Relaxed crystal structures

BaTe (Immm), relaxed in r2SCAN+rVV10:
{"group": "Immm", "cell": {"a": 4.376, "b": 5.602, "c": 19.201}, "sites": [["Ba", "2a", 0, 0, 0], ["Te", "2c", 0.5, 0.5, 0], ["Te", "4j", 0.5, 0, 0.1609], ["Ba", "4j", 0.5, 0, 0.3401]]}
